Relaxed structures: amorphous SiO2/HfO2 with an oxide layer of 75% Pa and 25% Ta

Each slab has the added oxide between SiO2 below and HfO2 above. Learned potentials melted, quenched and relaxed it. DFT then relaxed only its middle, for up to 12 steps.

A slab (Hf24O116Pa6Si24Ta2), relaxed in r2SCAN:
172
Lattice="10.5 0 0 0 10.5 0 0 0 30" pbc="T T F"
O 6.418 1.572 5.403
O 6.151 4.342 5.429
O 4.098 6.416 5.404
O 1.29 6.825 5.449
O 9.166 7.465 5.549
O 8.534 3.008 5.576
O 7.341 9.453 5.71
O 0.769 2.7 5.975
Si 6.956 3.012 5.973
O 10.021 4.987 6.038
Si 5.498 5.743 6.037
O 6.619 6.899 5.981
O 4.811 10.078 5.968
Si 2.75 7.057 6.144
Si 6.309 0.128 6.163
Si 10.364 6.546 6.179
Si 7.791 7.989 6.263
O 2.642 0.963 6.433
Si 9.867 3.431 6.384
O 2.774 8.665 6.374
Si 3.431 10.082 6.797
Si 2.055 2.389 6.931
O 3.116 3.634 6.952
O 5.06 5.32 7.543
O 2.64 6.227 7.537
O 6.863 2.955 7.606
O 6.517 0.387 7.748
O 10.346 6.828 7.79
Si 3.524 4.917 7.896
O 8.091 8.083 7.871
O 9.66 3.035 7.959
O 3.594 10.123 8.404
O 1.585 2.335 8.49
Si 6.589 1.735 8.633
Si 9.029 7.041 8.71
O 8.13 5.674 8.884
Si 0.096 2.349 9.135
O 5.043 1.779 9.211
O 3.623 4.818 9.51
Si 4.134 0.504 9.649
O 9.923 0.92 9.646
O 7.507 1.551 9.902
O 4.887 7.223 10.103
O 9.463 7.813 10.065
O 6.171 4.94 10.39
Si 7.762 5.106 10.387
Si 4.716 5.63 10.416
O 0.3 3.249 10.473
O 4.962 9.889 10.478
O 2.969 1.081 10.627
Si 8.681 0.854 10.754
O 8.363 3.712 10.871
Si 4.712 8.452 11.157
O 8.474 6.045 11.512
O 7.933 10.113 11.477
Si 9.495 7.297 11.608
Si 9.698 3.26 11.681
O 3.176 8.294 11.725
O 4.205 5.581 11.933
O 9.292 1.694 12.031
O 0.588 7.195 11.991
Si 3.115 1.583 12.157
O 3.953 2.956 12.237
O 0.938 9.785 12.197
O 5.951 8.439 12.257
Si 1.696 8.348 12.393
Si 7.412 9.11 12.667
O 8.727 8.153 12.755
O 3.859 0.363 12.97
O 1.718 1.808 12.977
O 10.132 4.079 12.958
Si 3.841 4.411 12.965
O 2.372 4.699 13.494
O 1.898 8.416 14.017
Pa 0.776 0.25 14.101
O 4.936 4.449 14.162
O 7.127 9.633 14.186
O 5.908 1.65 14.315
Hf 0.86 4.125 14.545
Pa 4.872 10.297 14.72
O 10.277 2.166 14.855
O 0.478 5.954 15.116
O 4.566 8.167 15.141
O 10.157 9.301 15.144
O 2.516 0.288 15.439
Pa 5.78 3.199 15.6
Hf 1.033 7.656 15.703
O 2.339 3.24 15.781
O 7.892 3.224 15.931
O 4.542 1.466 16.519
Ta 9.411 2.323 16.555
Pa 8.109 9.113 16.611
O 5.796 9.79 16.552
O 8.304 0.609 16.702
O 6.966 7.441 16.751
O 2.722 7.475 16.811
Hf 2.463 1.79 16.922
O 0.472 0.962 17.038
O 10.409 3.887 16.961
O 5.488 4.685 17.008
Pa 4.737 7.585 17.079
O 10.175 7.789 17.201
O 6.484 2.436 18.586
O 3.855 2.537 18.643
O 4.001 9.419 18.552
O 6.826 9.47 18.59
Pa 5.414 0.562 18.661
O 9.249 2.33 18.662
O 1.293 6.037 18.747
O 1.352 2.431 18.77
O 4.239 5.989 18.787
O 1.273 9.324 18.828
O 9.297 9.414 18.816
O 9.331 5.985 18.905
Hf 5.205 4.146 18.956
Hf 0.157 4.295 19.012
Hf 0.179 0.588 19.107
Ta 0.143 7.653 19.101
O 6.862 4.379 20.097
Hf 7.968 2.43 20.226
Hf 2.685 2.46 20.347
Hf 2.831 6.04 20.282
Hf 2.819 9.353 20.285
Hf 7.914 9.375 20.312
O 6.857 0.693 20.421
Hf 8.009 6.011 20.385
O 6.938 7.604 20.353
O 1.639 0.656 20.523
O 1.637 4.249 20.465
O 1.555 7.661 20.538
O 4.165 0.672 20.608
O 9.379 0.758 20.732
O 9.387 4.071 20.703
O 4.149 4.15 20.734
O 9.478 7.745 20.737
O 4.019 7.728 20.82
O 3.001 2.443 22.407
O 8.251 2.443 22.41
O 3.001 5.945 22.407
O 8.251 5.944 22.409
O 3.002 9.443 22.407
O 8.252 9.441 22.409
O 0.279 2.44 22.609
O 5.53 2.442 22.605
O 0.279 5.939 22.608
O 5.53 5.941 22.604
O 0.28 9.44 22.606
O 5.529 9.442 22.603
Hf 4.419 0.693 22.891
Hf 9.668 0.688 22.894
Hf 4.418 4.193 22.89
Hf 9.667 4.189 22.895
Hf 4.417 7.692 22.889
Hf 9.667 7.689 22.895
Hf 1.755 2.439 23.994
Hf 7.004 2.441 23.995
Hf 1.755 5.939 23.994
Hf 7.004 5.941 23.994
Hf 1.756 9.438 23.993
Hf 7.003 9.441 23.994
O 0.61 0.688 24.419
O 3.052 0.691 24.363
O 5.859 0.692 24.416
O 8.3 0.69 24.367
O 0.609 4.19 24.422
O 3.05 4.191 24.362
O 5.859 4.193 24.418
O 8.3 4.193 24.368
O 0.611 7.689 24.419
O 3.051 7.692 24.365
O 5.859 7.692 24.416
O 8.3 7.692 24.369

A slab (Hf24O116Pa6Si24Ta2), relaxed in r2SCAN:
172
Lattice="10.5 0 0 0 10.5 0 0 0 30" pbc="T T F"
O 2.559 4.74 5.341
O 5.259 4.156 5.411
O 4.433 6.752 5.355
O 10.474 4.151 5.678
Si 4.066 5.213 5.789
O 2.59 8.597 5.787
O 5.955 1.586 5.896
O 5.133 9.379 5.851
O 7.864 3.404 6.089
O 10.284 9.016 6.066
Si 4.122 8.143 6.194
Si 6.244 3.152 6.275
Si 1.242 4.993 6.293
O 0.971 6.608 6.324
O 7.634 10.082 6.352
Si 6.064 0.06 6.509
Si 1.165 8.214 6.495
Si 9.262 3.897 6.753
Si 8.955 9.348 6.991
O 3.843 5.244 7.388
O 9.126 5.378 7.395
O 8.441 7.936 7.565
O 5.896 3.523 7.821
O 1.379 4.453 7.844
O 4.256 7.725 7.792
O 5.434 0.229 8.009
O 9.848 2.943 7.967
O 1.408 8.662 8.028
O 6.817 6.023 8.169
Si 8.358 6.497 8.245
O 9.446 10.3 8.205
Si 3.867 6.323 8.582
Si 0.545 3.571 8.942
Si 6.134 4.733 8.882
O 2.565 6.69 9.402
Si 1.609 7.989 9.503
Si 8.769 0.152 9.64
Si 5.846 0.272 9.576
O 4.854 5.468 9.586
O 7.276 10.008 9.695
O 8.628 6.485 9.819
O 8.617 1.75 9.893
O 1.409 2.621 9.949
O 7.192 4.107 9.922
O 10.452 4.679 9.933
O 6.031 1.793 10.113
O 0.378 7.337 10.309
O 2.121 9.202 10.413
Si 7.379 2.611 10.486
Si 9.953 6.046 10.614
O 4.797 10.139 10.632
O 9.62 10.077 10.872
Si 1.499 2.388 11.578
O 1.466 0.815 11.821
Si 1.853 9.757 11.898
O 7.579 2.849 12.055
O 8.721 7.874 12.057
O 9.84 5.591 12.162
O 2.913 2.865 12.31
O 3.517 6.596 12.298
Si 9.582 9.245 12.259
Si 4.706 10.092 12.255
O 0.286 3.114 12.359
O 0.638 9.017 12.66
O 3.238 9.605 12.713
O 5.823 9.128 12.876
O 4.881 1.098 12.956
Si 10.468 4.491 13.183
O 6.813 5.92 13.288
Si 3.844 2.269 13.508
O 8.7 9.78 13.519
Pa 7.451 8.01 13.732
Pa 7.155 3.957 13.772
O 1.32 5.002 13.849
Pa 3.235 5.945 13.985
O 4.792 3.5 14.094
O 9.3 4.299 14.33
O 7.178 2.014 14.553
O 3.092 1.52 14.745
O 2.219 7.516 14.984
O 8.883 7.027 15.113
O 5.118 6.614 15.458
O 6.677 9.246 15.541
Pa 5.943 0.886 15.704
O 7.018 4.531 15.985
O 3.235 4.89 16.052
O 1.827 9.714 16.345
Si 1.945 8.083 16.456
O 4.499 10.132 16.508
Ta 2.571 0.932 16.588
Pa 9.127 5.674 16.564
Hf 5.42 8.154 16.696
O 0.998 1.835 16.816
Pa 5.008 4.654 16.781
O 4.142 2.29 17.014
O 0.109 4.446 17.009
O 7.081 1.624 17.156
O 0.629 7.423 17.169
O 7.135 7.114 17.285
O 3.399 7.755 17.264
Hf 0.107 2.876 18.347
O 8.673 3.858 18.503
O 2.674 0.737 18.584
O 4.92 6.053 18.59
O 5.614 3.627 18.719
O 9.168 6.368 18.836
O 5.524 8.573 18.819
O 9.234 1.367 18.913
O 2.095 3.342 18.907
O 9.193 8.917 18.872
O 5.595 1.065 19.119
Hf 7.359 2.293 19.101
O 2.086 8.743 19.064
Hf 3.907 2.31 19.187
O 2.147 6.277 19.185
Hf 7.564 7.76 19.154
Hf 0.363 7.645 19.281
Ta 3.666 7.593 19.324
O 0.117 3.822 20.261
Hf 1.951 4.748 20.426
Hf 5.535 4.98 20.378
Hf 8.958 4.954 20.36
Hf 2.064 10.315 20.422
Hf 9.231 10.4 20.375
Hf 5.612 10.153 20.468
O 7.262 3.835 20.633
O 3.858 3.865 20.622
O 7.372 9.189 20.584
O 7.252 6.403 20.676
O 0.343 9.098 20.728
O 3.869 9.052 20.651
O 0.482 1.089 20.836
O 7.452 1.149 20.849
O 3.754 1.123 20.898
O 0.252 6.298 20.876
O 4.034 6.472 20.894
O 2.102 5.225 22.517
O 5.604 5.225 22.518
O 9.105 5.225 22.516
O 2.104 10.474 22.519
O 5.602 10.474 22.519
O 9.106 10.474 22.52
O 2.104 2.499 22.711
O 5.604 2.5 22.713
O 9.101 2.5 22.711
O 2.103 7.751 22.709
O 5.604 7.751 22.712
O 9.103 7.75 22.711
Hf 0.352 1.385 23.001
Hf 3.853 1.385 23.002
Hf 7.352 1.385 23.002
Hf 0.352 6.635 23
Hf 3.853 6.636 23
Hf 7.353 6.636 23
Hf 2.104 3.971 24.1
Hf 5.604 3.971 24.101
Hf 9.103 3.972 24.101
Hf 2.104 9.221 24.102
Hf 5.604 9.221 24.102
Hf 9.105 9.221 24.102
O 0.354 0.015 24.476
O 3.853 0.015 24.477
O 7.353 0.014 24.476
O 0.353 2.824 24.524
O 3.853 2.824 24.527
O 7.353 2.823 24.529
O 0.352 5.266 24.474
O 3.852 5.265 24.474
O 7.355 5.265 24.474
O 0.354 8.073 24.525
O 3.852 8.073 24.526
O 7.354 8.073 24.528

A slab (Hf24O116Pa6Si24Ta2), relaxed in r2SCAN:
172
Lattice="10.5 0 0 0 10.5 0 0 0 30" pbc="T T F"
O 8.712 0.802 5.329
O 0.924 1.578 5.444
O 3.571 0.845 5.496
O 3.072 6.178 5.485
O 9.361 3.34 5.571
O 2.744 3.464 5.585
O 6.132 10.405 5.728
O 8.337 8.736 5.771
Si 9.87 1.815 5.909
O 0.664 5.128 5.893
Si 2.43 1.911 6.013
O 8.807 6.131 5.981
O 4.128 8.732 5.955
Si 2.249 4.91 6.133
Si 7.721 10.218 6.073
Si 9.651 4.77 6.315
Si 4.583 10.281 6.254
Si 3.612 7.319 6.541
Si 8.448 7.494 6.811
O 4.711 6.505 7.42
O 9.931 1.533 7.513
O 7.008 7.413 7.505
O 2.51 1.845 7.64
O 2.352 7.602 7.551
O 7.852 10.403 7.685
O 2.392 4.998 7.758
O 4.439 0.126 7.857
O 9.295 4.494 7.888
O 9.434 7.773 8.089
O 7.606 2.42 8.181
O 6.715 4.896 8.269
Si 6.062 6.389 8.28
Si 8.604 1.15 8.366
Si 7.96 3.932 8.64
Si 2.115 6.365 8.59
Si 3.667 1.329 8.659
O 4.771 2.489 9.035
O 0.674 6.446 9.346
Si 9.917 7.428 9.558
O 2.815 0.596 9.858
O 3.089 6.404 9.935
O 6.132 6.671 9.91
O 8.739 0.968 9.964
O 8.529 3.892 10.126
O 10.306 8.793 10.35
O 8.748 6.718 10.433
Si 7.271 6.562 11.063
Si 2.33 1.052 11.291
O 1.633 2.526 11.315
O 6.379 0.778 11.444
Si 7.996 1.022 11.404
Si 2.998 6.212 11.53
Si 8.598 3.927 11.697
Si 10.331 9.614 11.727
O 1.137 0.057 11.791
O 2.021 5.018 12.023
O 7.457 5.132 12.014
O 6.913 7.736 12.105
O 8.919 10.381 12.13
O 8.163 2.447 12.213
O 4.46 5.858 12.201
O 3.665 0.974 12.298
O 10.1 4.14 12.266
Si 5.242 1.446 12.433
Si 1.179 3.684 12.355
O 2.552 7.531 12.406
O 5.228 3.076 12.485
O 10.372 8.602 13.02
Pa 5.346 4.78 13.727
Si 6.53 7.908 13.672
O 1.557 3.091 13.833
O 5.815 1.005 13.925
O 5.062 8.554 13.935
O 6.567 6.403 14.308
O 7.732 8.777 14.343
O 9.989 0.993 14.427
Pa 2.972 8.126 14.389
O 1.845 10.023 14.459
Pa 9.684 9.247 14.857
Pa 1.829 1.491 15.27
O 5.27 3.42 15.267
O 4.021 6.272 15.265
O 0.754 7.608 15.377
O 7.883 2.828 15.528
Si 9.047 1.688 15.568
O 3.923 0.89 15.858
Pa 5.846 1.439 15.941
O 9.23 5.29 15.866
O 8.175 0.396 16.081
O 3.185 8.482 16.43
O 10.243 2.229 16.541
O 9.009 7.943 16.644
O 2.346 2.811 16.719
Ta 0.022 6.377 16.703
O 1.532 5.349 16.887
O 0.829 10.445 16.884
O 6.529 5.884 17.129
Hf 4.612 6.777 17.172
Pa 7.912 4.378 17.325
O 5.822 8.544 17.527
O 6.147 2.948 17.759
Hf 1.896 9.105 18.023
Hf 7.741 8.37 18.097
Hf 10.313 1.15 18.342
Hf 2.282 4.057 18.282
O 3.861 5.309 18.349
O 9.729 5.38 18.326
O 5.703 0.542 18.376
O 0.553 7.609 18.355
O 8.868 2.649 18.581
O 8.942 10.033 18.592
O 3.4 7.809 18.738
O 3.332 10.352 18.839
O 1.165 2.464 19.228
O 3.667 2.715 19.233
Ta 5.55 2.056 19.398
Hf 4.97 9.183 19.398
O 5.575 6.963 19.458
O 8.215 6.992 19.482
O 1.011 10.371 19.523
O 7.222 4.422 19.776
O 1.712 5.603 19.932
Hf 10.307 6.46 19.982
O 6.933 9.243 20.041
Hf 2.561 1.171 20.116
Hf 3.581 6.403 20.3
O 7.008 1.816 20.538
Hf 8.601 3.069 20.519
Hf 8.718 9.927 20.598
Hf 6.75 6.085 20.696
O 4.492 1.035 20.86
O 9.606 1.26 20.891
O 9.631 4.803 21.003
O 4.872 5.041 21.028
O 9.845 8.301 20.987
O 4.249 8.253 21.069
O 3.123 3.019 22.626
O 8.377 3.037 22.626
O 3.128 6.508 22.632
O 8.38 6.536 22.624
O 3.122 10.031 22.635
O 8.375 10.026 22.634
O 0.4 3.03 22.828
O 5.652 3.028 22.814
O 0.407 6.531 22.824
O 5.653 6.524 22.815
O 0.401 10.027 22.84
O 5.647 10.029 22.829
Hf 4.531 1.28 23.116
Hf 9.788 1.28 23.118
Hf 4.532 4.774 23.11
Hf 9.787 4.783 23.111
Hf 4.539 8.274 23.113
Hf 9.788 8.277 23.123
Hf 1.872 3.026 24.215
Hf 7.116 3.032 24.206
Hf 1.871 6.522 24.217
Hf 7.121 6.528 24.206
Hf 1.872 10.026 24.223
Hf 7.119 10.03 24.214
O 0.721 1.28 24.648
O 3.162 1.279 24.592
O 5.969 1.285 24.639
O 8.408 1.286 24.58
O 0.718 4.78 24.644
O 3.161 4.766 24.586
O 5.967 4.779 24.635
O 8.408 4.787 24.577
O 3.163 8.27 24.58
O 5.972 8.275 24.638
O 8.411 8.279 24.59
O 0.723 8.272 24.654

A slab (Hf24O116Pa6Si24Ta2), relaxed in r2SCAN:
172
Lattice="10.5 0 0 0 10.5 0 0 0 30" pbc="T T F"
O 4.519 5.859 5.379
O 6.736 7.377 5.518
O 4.384 8.617 5.481
O 4.951 3.143 5.714
O 5.227 0.574 5.916
O 8.844 5.83 5.856
Si 5.155 7.275 5.902
O 8.979 3.137 6.055
O 2.621 10.382 6.168
O 0.638 4.596 6.313
Si 4.517 4.554 6.37
Si 4.161 9.939 6.387
Si 8.043 7.101 6.453
O 9.036 8.365 6.515
O 8.569 0.456 6.561
O 1.422 2.11 6.623
Si 9.541 4.578 6.572
Si 5.426 1.963 6.731
Si 8.461 1.982 7.077
O 3.075 4.313 7.063
Si 1.598 0.597 7.204
Si 1.624 3.633 7.177
O 6.899 2.22 7.296
Si 9.264 9.726 7.351
O 0.322 10.137 7.396
O 5.689 4.797 7.477
O 5.017 7.252 7.528
O 7.51 6.721 7.95
O 4.37 9.854 8.027
O 4.508 1.939 8.085
O 9.303 4.631 8.205
Si 6.006 6.187 8.249
O 9.339 2.092 8.458
O 2.257 0.732 8.682
O 1.1 3.578 8.73
O 8.564 9.489 8.819
Si 3.866 0.668 8.868
Si 10.008 3.449 9.09
O 5.656 6.172 9.817
O 6.399 9.709 10.234
Si 7.927 9.181 10.259
O 4.256 0.642 10.425
O 8.055 7.587 10.613
O 9.969 3.606 10.671
Si 5.545 0.095 11.295
Si 5.008 6.336 11.298
O 0.314 6.029 11.395
O 8.573 10.029 11.477
O 3.759 7.289 11.573
Si 0.378 4.445 11.719
O 4.535 4.835 11.692
O 0.186 8.658 11.712
O 1.912 3.894 11.77
O 0.243 0.895 11.871
O 6.31 1.387 11.9
O 7.982 5.113 12.037
Si 7.776 6.731 11.969
O 2.427 9.816 12.025
O 6.202 6.89 12.293
Si 9.973 10.028 12.273
Si 0.013 7.243 12.435
O 3.841 2.49 12.51
Si 3.423 4.047 12.511
O 5.105 9.699 12.543
Pa 2.167 1.268 12.638
O 8.968 7.2 13.001
O 10.173 4.154 13.148
Si 8.541 4.297 13.332
Pa 3.483 8.575 13.336
Si 6.796 1.624 13.429
O 7.839 2.863 13.369
O 1.101 7.056 13.629
O 7.596 0.328 13.948
O 10.031 9.961 13.908
O 3.141 4.534 14.003
O 3.09 0.139 14.25
O 5.685 1.897 14.586
O 1.481 2.082 14.618
O 8.402 4.895 14.836
O 4.453 7.674 14.857
Si 1.149 7.243 15.286
O 1.878 8.68 15.349
Ta 8.725 10.331 15.388
O 8.019 8.614 15.601
O 9.234 1.657 15.745
Pa 2.263 3.957 15.902
O 2.193 6.151 15.855
O 10.249 6.99 15.95
Pa 1.881 0.3 16.069
Hf 8.772 3.456 16.27
O 6.398 6.327 16.392
O 3.289 2.15 16.457
Hf 8.343 6.893 16.483
O 7.061 0.246 16.697
Pa 5.409 1.521 16.677
O 10.397 10.019 16.723
O 0.253 3.912 16.79
O 3.741 10.184 16.82
O 6.88 3.183 16.908
O 3.978 4.626 16.931
Pa 4.536 6.832 16.907
O 8.62 5.112 17.559
O 8.381 7.89 18.275
O 5.201 8.424 18.263
O 1.721 0.752 18.351
O 3.009 6.387 18.407
O 1.845 8.678 18.518
O 8.863 2.844 18.59
O 5.362 0.406 18.666
O 5.117 2.992 18.696
O 1.95 3.7 18.728
Hf 7.022 4.233 18.805
O 8.775 0.019 18.859
Hf 10.309 4.393 18.863
O 5.48 5.522 18.916
Hf 6.989 9.537 18.931
Hf 3.58 9.722 18.925
Hf 0.18 9.876 18.855
Ta 3.749 4.646 19.21
O 0.263 6.201 19.497
O 8.365 5.286 19.942
Hf 1.829 2.03 20.122
Hf 2.005 7.208 20.1
Hf 8.752 1.616 20.221
Hf 8.88 7.157 20.169
O 3.449 0.736 20.288
O 0.175 0.778 20.339
Hf 5.291 1.734 20.286
O 6.998 0.565 20.445
O 7.006 3.105 20.542
O 7.282 8.418 20.545
O 0.026 8.508 20.491
O 0.079 3.292 20.573
O 3.437 8.573 20.57
O 3.606 3.194 20.654
O 3.211 5.659 20.658
O 5.306 2.049 22.297
O 8.8 2.049 22.298
O 1.813 2.051 22.296
O 1.81 7.307 22.271
O 5.303 7.302 22.275
O 8.802 7.304 22.272
O 1.81 4.577 22.481
O 5.306 4.575 22.491
O 8.806 4.574 22.486
O 1.812 9.834 22.469
O 5.315 9.832 22.472
O 8.81 9.832 22.47
Hf 0.061 8.717 22.749
Hf 0.058 3.463 22.778
Hf 3.557 3.459 22.783
Hf 7.055 3.461 22.784
Hf 3.562 8.715 22.751
Hf 7.06 8.714 22.753
Hf 1.813 0.793 23.873
Hf 5.313 0.793 23.876
Hf 8.81 0.793 23.875
Hf 1.809 6.055 23.86
Hf 5.306 6.055 23.867
Hf 8.807 6.055 23.862
O 0.06 2.088 24.248
O 0.057 7.347 24.221
O 3.555 7.347 24.228
O 7.055 7.348 24.23
O 3.559 2.087 24.257
O 7.055 2.089 24.258
O 0.06 4.908 24.296
O 3.554 4.905 24.303
O 7.058 4.908 24.302
O 0.062 10.145 24.287
O 3.563 10.143 24.287
O 7.064 10.144 24.292

A slab (Hf24O116Pa6Si24Ta2), relaxed in r2SCAN:
172
Lattice="10.5 0 0 0 10.5 0 0 0 30" pbc="T T F"
O 10.41 6.859 5.346
O 7.79 6.24 5.356
O 4.939 6.402 5.407
O 6.233 4.165 5.581
O 9.533 4.225 5.686
O 2.525 7.428 5.731
O 0.733 9.463 5.717
O 2.498 0.951 5.896
Si 6.339 5.727 5.911
Si 9.263 5.832 5.938
O 10.414 1.648 6.002
O 7.831 2.153 5.978
O 5.089 1.95 6.14
Si 0.988 7.881 6.066
Si 1.001 0.464 6.344
Si 6.422 2.822 6.448
Si 9.294 2.764 6.412
Si 3.802 6.824 6.523
Si 3.625 1.691 6.807
O 2.949 3.075 7.294
O 6.349 5.993 7.517
O 4.55 7.909 7.488
O 3.467 5.588 7.556
O 9.305 6.053 7.562
O 0.857 7.606 7.668
O 0.977 0.293 7.949
O 1.061 4.887 7.905
O 3.947 0.714 8.041
O 9.174 3.035 8.035
O 6.599 3.22 8.035
O 7.126 8.416 7.992
Si 2.572 4.368 8.168
Si 5.906 7.375 8.223
Si 0.24 6.236 8.298
O 9.079 9.995 8.681
O 6.504 0.295 8.786
Si 7.905 3.385 9.012
Si 7.565 9.588 9.011
Si 0.048 0.004 9.244
Si 4.991 0.691 9.262
O 3.031 4.08 9.681
O 7.633 4.865 9.697
O 5.651 6.85 9.717
O 0.066 6.223 9.888
O 4.927 2.146 9.969
O 10.413 1.311 10.194
O 0.784 9.406 10.182
O 4.509 10.007 10.241
O 8.129 2.482 10.354
Si 6.439 5.633 10.495
O 7.409 8.983 10.498
Si 4.194 3.439 10.617
O 5.328 4.548 10.96
Si 9.33 1.873 11.285
Si 0.519 6.141 11.436
O 7.045 6.548 11.699
O 1.478 7.392 11.682
Si 1.282 8.968 11.66
Si 6.917 8.164 11.8
Si 4.323 9.735 11.819
O 3.469 2.931 11.968
O 1.281 4.828 11.967
O 8.672 0.591 12.065
O 2.743 9.5 12.083
O 5.404 8.582 12.236
O 10.016 2.787 12.418
O 9.723 6.259 12.395
O 4.694 0.55 12.661
O 0.108 9.366 12.735
O 8.071 8.633 12.89
Si 9.106 9.938 13.09
Ta 3.894 2.009 13.584
Pa 0.716 4.008 13.839
O 2.526 1.145 14.439
O 3.094 3.829 14.429
O 7.222 6.429 14.429
Pa 9.235 6.898 14.357
O 5.466 2.25 14.539
O 0.932 6.222 14.529
O 9.001 10.188 14.651
O 9.351 4.821 14.817
O 0.547 3.172 15.682
Si 3.637 4.177 15.943
O 5.248 4.56 16
O 2.325 8.861 15.966
O 10.131 7.975 16.058
O 7.774 3.036 16.2
Hf 6.38 6.274 16.164
Hf 1.566 7.044 16.32
O 7.417 8.297 16.37
O 4.654 0.149 16.522
O 2.921 5.484 16.528
Pa 5.909 2.149 16.618
Hf 9.114 9.73 16.642
O 0.321 0.271 16.715
Pa 2.368 0.308 16.657
O 3.635 2.761 16.784
O 4.853 7.44 16.783
O 7.339 0.384 17.02
Pa 9.406 3.969 17.019
O 7.825 5.64 17.319
Hf 5.859 9.17 17.262
O 0.294 5.67 17.351
O 2.05 7.244 18.369
O 6.16 2.298 18.647
O 9.109 2.347 18.645
O 2.497 10.157 18.625
O 9.042 9.89 18.752
O 5.772 4.956 18.975
Pa 4.01 6.195 18.95
O 5.983 7.503 18.954
O 6.009 10.076 19.049
O 2.236 4.856 19.123
O 9.417 7.268 19.134
O 9.421 4.814 19.176
Hf 7.671 0.906 19.264
Ta 0.561 6.181 19.357
Hf 7.645 6.225 19.433
O 3.902 7.783 20.322
O 4.071 2.54 20.428
O 0.703 2.5 20.542
Hf 5.803 3.508 20.494
O 0.855 7.714 20.514
Hf 9.419 8.879 20.515
Hf 2.342 9.297 20.463
Hf 9.423 3.354 20.581
Hf 2.389 3.511 20.639
Hf 5.783 8.848 20.59
O 7.587 2.37 20.751
O 7.607 7.734 20.811
O 4.125 5.079 20.944
O 7.543 4.945 20.974
O 0.562 5.082 21.002
O 0.561 10.161 21.002
O 7.713 10.243 20.983
O 4.12 10.139 21.07
O 2.358 3.837 22.649
O 5.856 3.836 22.649
O 9.357 3.836 22.65
O 2.355 9.086 22.65
O 5.857 9.087 22.652
O 9.357 9.087 22.652
O 2.358 1.112 22.845
O 5.86 1.111 22.845
O 9.357 1.111 22.849
O 2.361 6.362 22.842
O 5.857 6.361 22.845
O 9.358 6.36 22.849
Hf 0.609 5.248 23.133
Hf 4.108 5.247 23.134
Hf 7.606 5.248 23.134
Hf 0.608 10.497 23.136
Hf 4.108 10.499 23.134
Hf 7.607 10.497 23.139
Hf 2.359 2.584 24.232
Hf 5.858 2.582 24.232
Hf 9.358 2.583 24.234
Hf 2.359 7.832 24.232
Hf 5.857 7.832 24.234
Hf 9.359 7.832 24.235
O 0.608 3.874 24.603
O 4.107 3.876 24.605
O 7.604 3.874 24.604
O 0.608 9.122 24.607
O 4.104 9.126 24.604
O 7.607 9.125 24.61
O 0.608 1.435 24.659
O 4.109 1.435 24.659
O 7.607 1.435 24.663
O 0.611 6.683 24.658
O 4.109 6.685 24.661
O 7.606 6.686 24.659
